Relaxed crystal structures

PtSi2P2 (P21), relaxed in r2SCAN:
{"group": "P2_1", "cell": {"a": 4.83, "b": 4.883, "c": 7.243, "beta": 100.91}, "sites": [["Pt", "2a", -0.0041, 0, 0.7515], ["Si", "2a", 0.2098, 0.3138, 0.9975], ["P", "2a", 0.607, 0.1336, 0.1638], ["P", "2a", 0.7815, 0.6752, 0.5022], ["Si", "2a", 0.3764, 0.8385, 0.3391]]}

MgAs2P2 (P21/c), relaxed in r2SCAN:
{"group": "P2_1/c", "cell": {"a": 5.262, "b": 5.308, "c": 7.814, "beta": 98.77}, "sites": [["Mg", "2a", 0, 0, 0], ["P", "4e", 0.2384, 0.2938, 0.2528], ["As", "4e", 0.6113, 0.1217, 0.3992]]}
